Relaxed structures from a DFT study of interstitial Cu at the As core of the Lomer edge dislocation in GaAs (F-43m)

They can include metastable forms and reference structures, such as a clean host or a free molecule. Learned potentials proposed many of the starting structures, and made any amorphous part.

The defect in the dipole's cell (As280CuGa280, charge -1), relaxed in r2SCAN:
561
Lattice="19.9079 -20.1493 -2.0116 19.9108 20.1493 1.9971 0 0 16.0337" pbc="T T T"
As 26.418 -5.097 -0.087
Ga 19.919 -18.008 -0.006
As 22.019 -16.575 -0.007
As 18.035 -16.523 -0.006
Ga 20.426 -12.258 -0.006
Ga 24.418 -12.298 -0.009
Ga 16.531 -12.15 -0.004
Ga 12.613 -11.99 0
As 26.503 -10.907 -0.011
As 18.521 -10.759 -0.005
As 22.443 -10.824 -0.007
As 10.609 -10.669 -0.002
As 14.624 -10.687 -0.003
Ga 8.638 -6.669 -0.002
Ga 12.609 -6.669 -0.004
Ga 16.514 -6.558 -0.002
Ga 20.4 -6.457 0.001
Ga 24.389 -6.503 -0.022
Ga 28.52 -6.46 -0.043
Ga 32.605 -6.425 -0.033
As 10.623 -5.359 -0.004
As 6.731 -5.219 -0.004
As 14.517 -5.22 -0.004
As 18.376 -5.031 -0.002
As 22.36 -5.008 0.013
As 34.694 -4.987 -0.015
As 30.571 -4.934 -0.044
Ga 9.406 -1.236 -0.003
Ga 11.841 -1.238 -0.003
Ga 5.549 -0.821 -0.001
Ga 15.697 -0.819 -0.001
Ga 1.528 -0.742 0
Ga 19.725 -0.727 0.005
Ga 23.791 -0.686 0.022
Ga 27.863 -0.659 0.006
Ga 37.304 -0.701 -0.013
Ga 33.205 -0.628 -0.013
Ga 26.362 -3.658 1.881
Ga 30.612 -3.447 1.944
As 24.288 -2.204 1.945
As 28.4 -2.193 1.889
As 19.535 -19.411 1.997
Ga 22.236 -15.151 1.996
Ga 18.263 -15.106 1.997
As 24.328 -13.75 1.995
As 20.305 -13.684 1.997
As 16.446 -13.532 1.998
Ga 18.535 -9.359 1.998
Ga 22.459 -9.374 1.998
Ga 26.507 -9.415 1.992
Ga 10.617 -9.324 2.001
Ga 14.627 -9.335 1.999
As 8.607 -8.01 2.002
As 12.629 -8.011 2
As 16.581 -7.933 2
As 20.482 -7.898 1.998
As 24.476 -7.946 1.995
As 28.53 -7.914 1.991
Ga 10.629 -4.027 2
Ga 6.85 -3.86 2
Ga 14.411 -3.855 1.999
Ga 18.215 -3.607 2.002
Ga 22.24 -3.555 2.038
Ga 34.837 -3.53 1.99
As 8.799 -2.514 1.998
As 12.455 -2.51 2.001
As 5.123 -2.213 2.003
As 16.14 -2.209 2.004
As 20.113 -2.127 2.014
As 36.989 -2.123 1.99
As 32.842 -2.047 1.986
Ga 8.171 1.905 2.002
Ga 13.027 1.91 1.998
Ga 4.034 2.093 2.004
Ga 17.135 2.114 1.995
Ga 35.878 2.195 1.997
Ga 21.033 2.271 1.969
Ga 24.938 2.362 1.955
Ga 28.673 2.612 2.047
Ga 32.177 2.634 2.04
As 10.598 3.098 2
As 6.223 3.457 2.003
As 14.956 3.475 1.998
As 18.982 3.678 1.967
As 22.918 3.759 1.955
As 34.211 3.898 2.005
As 26.708 3.976 1.962
As 30.428 4.218 2.019
Ga 8.591 7.7 1.999
Ga 12.624 7.706 1.997
Ga 16.687 7.884 1.992
Ga 20.674 7.935 1.989
Ga 24.581 8.026 1.992
Ga 28.5 8.178 1.998
As 10.611 9.219 1.998
As 14.612 9.267 1.995
As 18.664 9.361 1.994
As 22.595 9.415 1.993
As 26.494 9.483 1.994
Ga 24.645 13.593 1.995
Ga 16.763 13.681 1.996
Ga 20.772 13.682 1.996
As 18.821 15.125 1.997
As 22.786 15.118 1.996
Ga 19.92 -18.008 4
As 22.02 -16.575 4
As 18.036 -16.523 4
Ga 20.427 -12.258 4
Ga 24.422 -12.296 3.999
Ga 16.531 -12.15 4
Ga 12.613 -11.991 3.999
As 26.506 -10.903 3.998
As 18.522 -10.759 4.001
As 22.445 -10.824 3.999
As 10.609 -10.669 4.002
As 14.624 -10.687 4.001
Ga 8.639 -6.668 4.005
Ga 12.611 -6.668 4.003
Ga 16.516 -6.557 4.003
Ga 20.397 -6.467 4.001
Ga 24.436 -6.476 3.999
Ga 28.505 -6.414 3.998
Ga 32.589 -6.402 3.997
As 10.625 -5.359 4.004
As 6.732 -5.219 4.005
As 14.52 -5.219 4.004
As 18.382 -5.033 4.001
As 22.371 -5.037 4
As 26.428 -5.001 3.998
As 34.695 -4.984 3.996
As 30.563 -4.89 3.998
Ga 9.397 -1.242 4.004
Ga 11.829 -1.241 4.005
Ga 25.246 -1.218 3.998
Ga 27.725 -1.147 3.997
Ga 5.548 -0.821 4.007
Ga 15.658 -0.811 4.003
Ga 1.528 -0.741 4.008
Ga 19.659 -0.716 4.002
Ga 37.3 -0.702 3.994
Ga 33.176 -0.622 3.996
As 7.745 0.524 4.006
As 13.461 0.534 4.003
Cu 23.51 0.511 4.01
As 3.666 0.69 4.008
As 17.509 0.716 4.002
As 35.395 0.797 3.994
As 21.304 0.994 4.003
As 29.029 1.137 3.998
As 25.67 1.276 3.999
As 31.603 1.252 3.996
Ga 10.6 4.624 4.005
Ga 6.386 4.899 4.006
Ga 14.804 4.916 4.003
Ga 18.826 5.061 4.002
Ga 22.787 5.122 4.001
Ga 26.644 5.312 3.999
Ga 34.339 5.286 3.996
Ga 30.484 5.554 3.997
As 8.566 6.199 4.005
As 12.63 6.208 4.004
As 16.748 6.445 4.003
As 20.758 6.529 4.001
As 24.638 6.656 3.999
As 28.489 6.841 3.998
As 32.499 6.816 3.997
Ga 10.625 10.72 4.003
Ga 14.636 10.75 4.003
Ga 18.675 10.798 4.002
Ga 22.604 10.803 4
Ga 26.512 10.825 3.999
As 16.668 12.226 4.002
As 24.561 12.226 3.999
As 12.634 12.254 4.001
As 20.664 12.261 4.001
Ga 22.982 16.529 4.001
Ga 19.01 16.555 4.002
As 21.09 18.002 4.001
Ga 28.672 2.612 5.949
As 19.537 -19.409 6.005
Ga 22.238 -15.151 6.003
Ga 18.267 -15.106 6.002
As 24.33 -13.75 6.003
As 20.308 -13.683 6.003
As 16.447 -13.535 6
Ga 18.535 -9.36 6.005
Ga 22.459 -9.374 6.001
Ga 26.507 -9.415 6.005
Ga 10.618 -9.326 6.006
Ga 14.627 -9.337 6.004
As 8.609 -8.01 6.009
As 12.629 -8.012 6.006
As 16.582 -7.934 6.005
As 20.482 -7.899 6.003
As 24.477 -7.946 6.002
As 28.53 -7.913 6.005
Ga 10.63 -4.027 6.009
Ga 6.85 -3.859 6.01
Ga 14.411 -3.855 6.008
Ga 18.214 -3.608 6.002
Ga 22.24 -3.555 5.962
Ga 34.836 -3.528 6.001
As 8.8 -2.514 6.01
As 12.456 -2.51 6.008
As 5.123 -2.213 6.011
As 16.14 -2.209 6.001
As 20.113 -2.128 5.99
As 36.989 -2.122 5.999
As 32.841 -2.045 6.005
Ga 8.171 1.906 6.011
Ga 13.027 1.911 6.009
Ga 4.035 2.094 6.012
Ga 17.134 2.115 6.009
Ga 35.878 2.195 5.992
Ga 21.031 2.274 6.035
Ga 24.936 2.361 6.044
Ga 32.177 2.633 5.952
As 10.598 3.1 6.011
As 6.223 3.458 6.01
As 14.955 3.477 6.01
As 18.979 3.681 6.039
As 22.917 3.759 6.047
As 34.211 3.898 5.987
As 26.706 3.976 6.035
As 30.428 4.218 5.976
Ga 8.592 7.703 6.01
Ga 12.623 7.708 6.011
Ga 16.687 7.886 6.013
Ga 20.674 7.935 6.013
Ga 24.581 8.026 6.007
Ga 28.5 8.178 5.999
As 10.613 9.222 6.01
As 14.613 9.268 6.011
As 18.664 9.362 6.011
As 22.595 9.415 6.007
As 26.495 9.482 6.004
Ga 24.646 13.593 6.004
Ga 16.762 13.682 6.008
Ga 20.772 13.682 6.006
As 18.821 15.125 6.006
As 22.787 15.118 6.005
Ga 26.362 -3.657 6.115
Ga 30.611 -3.446 6.05
As 24.287 -2.202 6.053
As 28.399 -2.192 6.107
Ga 19.931 -18.009 8.009
As 22.027 -16.574 8.008
As 18.052 -16.52 8.008
Ga 20.427 -12.258 8.007
Ga 24.42 -12.298 8.007
Ga 16.531 -12.153 8.005
Ga 12.615 -11.997 8.001
As 26.505 -10.907 8.008
As 18.521 -10.76 8.007
As 22.444 -10.824 8.006
As 10.618 -10.663 8.014
As 14.624 -10.69 8.006
Ga 8.64 -6.668 8.013
Ga 12.611 -6.669 8.01
Ga 16.513 -6.561 8.009
Ga 20.399 -6.459 8
Ga 24.389 -6.503 8.019
Ga 28.519 -6.459 8.038
Ga 32.603 -6.421 8.026
As 10.625 -5.359 8.012
As 6.733 -5.218 8.014
As 14.518 -5.22 8.011
As 18.375 -5.033 8.006
As 22.359 -5.008 7.987
As 34.692 -4.983 8.007
As 30.569 -4.932 8.038
Ga 9.406 -1.236 8.012
Ga 11.841 -1.238 8.012
Ga 5.549 -0.821 8.015
Ga 15.696 -0.82 8.006
Ga 1.529 -0.742 8.016
Ga 19.725 -0.727 7.998
Ga 23.791 -0.686 7.978
Ga 27.862 -0.658 7.991
Ga 37.304 -0.701 8.003
Ga 33.205 -0.628 8.005
As 7.747 0.524 8.014
As 13.489 0.529 8.008
As 3.667 0.69 8.016
As 17.566 0.704 8.002
As 21.596 0.781 7.969
As 35.405 0.809 8.003
As 25.629 0.874 7.968
As 29.246 1.346 7.999
As 31.734 1.335 7.996
Ga 10.604 4.624 8.016
Ga 6.388 4.899 8.015
Ga 14.812 4.914 8.018
Ga 18.829 5.066 8.045
Ga 22.794 5.131 8.05
Ga 26.667 5.346 8.021
Ga 34.338 5.281 7.988
Ga 30.487 5.539 7.976
As 8.569 6.199 8.014
As 12.636 6.206 8.016
As 16.752 6.447 8.028
As 20.762 6.533 8.032
As 24.645 6.664 8.021
As 32.499 6.81 7.992
As 28.513 6.858 8.012
Ga 10.625 10.721 8.016
Ga 14.637 10.751 8.016
Ga 18.677 10.799 8.016
Ga 22.606 10.805 8.011
Ga 26.515 10.827 8.008
As 16.669 12.227 8.015
As 24.563 12.227 8.009
As 12.635 12.254 8.017
As 20.665 12.262 8.012
Ga 22.982 16.531 8.008
Ga 19.01 16.556 8.01
As 21.091 18.002 8.009
As 26.417 -5.096 8.083
As 19.539 -19.409 10.014
Ga 22.241 -15.152 10.012
Ga 18.273 -15.105 10.013
As 24.332 -13.753 10.01
As 20.311 -13.683 10.011
As 16.46 -13.525 10.016
Ga 18.532 -9.36 10.011
Ga 22.444 -9.386 10.016
Ga 26.496 -9.424 10.016
Ga 10.625 -9.321 10.017
Ga 14.624 -9.344 10.015
As 8.614 -8.007 10.018
As 12.634 -8.009 10.016
As 24.457 -7.961 10.02
As 16.577 -7.937 10.014
As 20.477 -7.896 10.007
As 28.527 -7.936 10.033
Ga 10.623 -4.027 10.017
Ga 6.849 -3.857 10.018
Ga 14.399 -3.859 10.016
Ga 18.18 -3.619 10.011
Ga 22.154 -3.592 10.004
Ga 26.234 -3.548 10.014
Ga 34.818 -3.525 10.008
Ga 30.526 -3.392 10.009
As 8.799 -2.51 10.017
As 12.448 -2.512 10.017
As 5.121 -2.212 10.02
As 16.125 -2.211 10.013
As 20.069 -2.141 10.007
As 24.08 -2.112 10.001
As 36.979 -2.12 10.007
As 28.224 -2.042 10.015
As 32.814 -2.034 10.01
Ga 8.178 1.905 10.018
Ga 13.058 1.905 10.014
Ga 4.04 2.093 10.02
Ga 17.19 2.101 10.011
Ga 21.202 2.148 9.998
Ga 25.123 2.216 9.998
Ga 35.9 2.197 10.005
Ga 28.766 2.679 10.011
Ga 32.235 2.67 10
As 10.613 3.095 10.017
As 6.229 3.456 10.018
As 14.996 3.465 10.015
As 19.098 3.597 10.012
As 23.058 3.662 10.013
As 34.259 3.924 10.006
As 26.756 3.952 10.013
As 30.505 4.271 10.005
Ga 8.593 7.7 10.02
Ga 12.628 7.706 10.021
Ga 16.691 7.886 10.03
Ga 20.68 7.939 10.032
Ga 24.588 8.035 10.02
Ga 28.513 8.186 10.015
As 10.614 9.219 10.02
As 14.615 9.268 10.024
As 18.667 9.363 10.025
As 22.6 9.42 10.019
As 26.504 9.486 10.015
Ga 24.647 13.596 10.012
Ga 16.761 13.686 10.017
Ga 20.772 13.686 10.014
As 18.82 15.128 10.014
As 22.787 15.12 10.013
Ga 19.931 -18.009 12.018
As 22.027 -16.574 12.017
As 18.052 -16.519 12.018
Ga 20.421 -12.264 12.019
Ga 24.416 -12.304 12.016
Ga 16.532 -12.149 12.025
Ga 12.615 -11.996 12.032
As 26.501 -10.916 12.015
As 18.522 -10.756 12.021
As 22.436 -10.834 12.016
As 10.619 -10.663 12.02
As 14.624 -10.689 12.025
Ga 8.638 -6.668 12.023
Ga 12.607 -6.67 12.022
Ga 16.506 -6.563 12.019
Ga 20.379 -6.474 12.017
Ga 24.378 -6.487 12.015
Ga 28.473 -6.409 12.014
Ga 32.579 -6.397 12.014
As 10.622 -5.359 12.022
As 6.732 -5.217 12.023
As 14.513 -5.22 12.021
As 18.366 -5.035 12.018
As 22.332 -5.025 12.017
As 26.361 -5.001 12.015
As 34.681 -4.978 12.013
As 30.523 -4.88 12.014
Ga 9.405 -1.236 12.021
Ga 11.841 -1.237 12.022
Ga 5.55 -0.821 12.024
Ga 15.696 -0.82 12.019
Ga 1.529 -0.742 12.025
Ga 19.714 -0.739 12.018
Ga 23.745 -0.699 12.017
Ga 37.306 -0.701 12.012
Ga 27.808 -0.634 12.015
Ga 33.209 -0.628 12.013
As 7.748 0.525 12.023
As 13.492 0.527 12.02
As 3.668 0.69 12.025
As 17.57 0.699 12.018
As 21.6 0.757 12.017
As 25.623 0.835 12.017
As 35.41 0.811 12.011
As 29.261 1.338 12.015
As 31.749 1.34 12.014
Ga 10.613 4.618 12.021
Ga 6.391 4.897 12.022
Ga 14.834 4.904 12.019
Ga 18.885 5.013 12.018
Ga 22.843 5.068 12.018
Ga 26.668 5.319 12.016
Ga 34.355 5.296 12.013
Ga 30.51 5.57 12.014
As 8.574 6.192 12.021
As 12.651 6.194 12.018
As 16.792 6.414 12.018
As 20.804 6.496 12.018
As 24.656 6.65 12.016
As 28.511 6.846 12.015
As 32.521 6.831 12.013
Ga 10.627 10.706 12.034
Ga 14.638 10.749 12.028
Ga 18.674 10.81 12.02
Ga 22.608 10.814 12.018
Ga 26.519 10.832 12.016
As 12.634 12.243 12.035
As 16.664 12.231 12.021
As 24.566 12.232 12.017
As 20.664 12.268 12.019
Ga 22.979 16.531 12.018
Ga 19.003 16.558 12.019
As 21.086 18.003 12.018
As 19.537 -19.409 14.022
Ga 22.236 -15.152 14.023
Ga 18.265 -15.106 14.026
As 24.328 -13.753 14.022
As 20.306 -13.684 14.024
As 16.447 -13.534 14.029
Ga 18.533 -9.357 14.027
Ga 22.445 -9.385 14.016
Ga 26.497 -9.424 14.014
Ga 10.617 -9.326 14.028
Ga 14.626 -9.336 14.027
As 8.608 -8.01 14.027
As 12.628 -8.012 14.026
As 24.458 -7.961 14.011
As 16.579 -7.932 14.026
As 20.479 -7.894 14.028
As 28.528 -7.936 13.995
Ga 10.623 -4.027 14.026
Ga 6.849 -3.857 14.027
Ga 14.4 -3.858 14.026
Ga 18.18 -3.619 14.025
Ga 22.154 -3.592 14.029
Ga 26.235 -3.548 14.016
Ga 34.818 -3.526 14.019
Ga 30.526 -3.393 14.019
As 8.798 -2.509 14.026
As 12.448 -2.512 14.026
As 5.12 -2.212 14.028
As 16.125 -2.211 14.025
As 20.069 -2.14 14.03
As 24.081 -2.112 14.032
As 36.979 -2.12 14.016
As 28.224 -2.042 14.015
As 32.814 -2.035 14.017
Ga 8.178 1.905 14.027
Ga 13.058 1.904 14.025
Ga 4.04 2.093 14.029
Ga 17.19 2.101 14.025
Ga 21.202 2.148 14.037
Ga 25.124 2.216 14.037
Ga 35.901 2.198 14.018
Ga 28.767 2.679 14.019
Ga 32.235 2.67 14.027
As 10.613 3.094 14.025
As 6.229 3.456 14.027
As 14.996 3.465 14.024
As 19.098 3.597 14.025
As 23.059 3.662 14.023
As 34.259 3.924 14.02
As 26.756 3.952 14.018
As 30.506 4.271 14.024
Ga 8.592 7.691 14.025
Ga 12.633 7.693 14.022
Ga 16.697 7.878 14.01
Ga 20.681 7.938 14.005
Ga 24.589 8.034 14.014
Ga 28.514 8.186 14.015
As 10.62 9.199 14.024
As 14.622 9.255 14.018
As 18.668 9.361 14.014
As 22.601 9.419 14.015
As 26.504 9.486 14.017
Ga 24.645 13.598 14.021
Ga 16.754 13.687 14.024
Ga 20.769 13.687 14.023
As 18.815 15.129 14.023
As 22.784 15.121 14.022
As 7.747 0.524 16.032
As 13.489 0.529 16.032
As 3.667 0.69 16.033
As 17.566 0.704 16.034
As 35.406 0.809 16.02
As 29.247 1.346 16.03
As 31.734 1.334 16.031
Ga 10.604 4.62 16.028
Ga 6.386 4.897 16.032
Ga 14.815 4.91 16.024
Ga 18.832 5.063 15.994
Ga 22.794 5.13 15.986
Ga 26.668 5.346 16.01
Ga 34.339 5.283 16.037
As 8.568 6.194 16.031
As 12.638 6.2 16.028
As 16.755 6.443 16.013
As 20.763 6.532 16.004
As 24.646 6.663 16.012
As 32.499 6.811 16.035
As 28.513 6.858 16.018
Ga 10.628 10.705 16.016
Ga 14.643 10.741 16.018
Ga 18.677 10.798 16.022
Ga 22.606 10.805 16.022
Ga 26.514 10.826 16.024
As 12.637 12.238 16.014
As 16.668 12.224 16.024
As 24.562 12.227 16.023
As 20.664 12.262 16.024
Ga 22.979 16.53 16.027
Ga 19.003 16.557 16.028
As 21.086 18.003 16.027
As 21.597 0.781 16.066
As 25.629 0.873 16.066
Ga 30.487 5.54 16.053
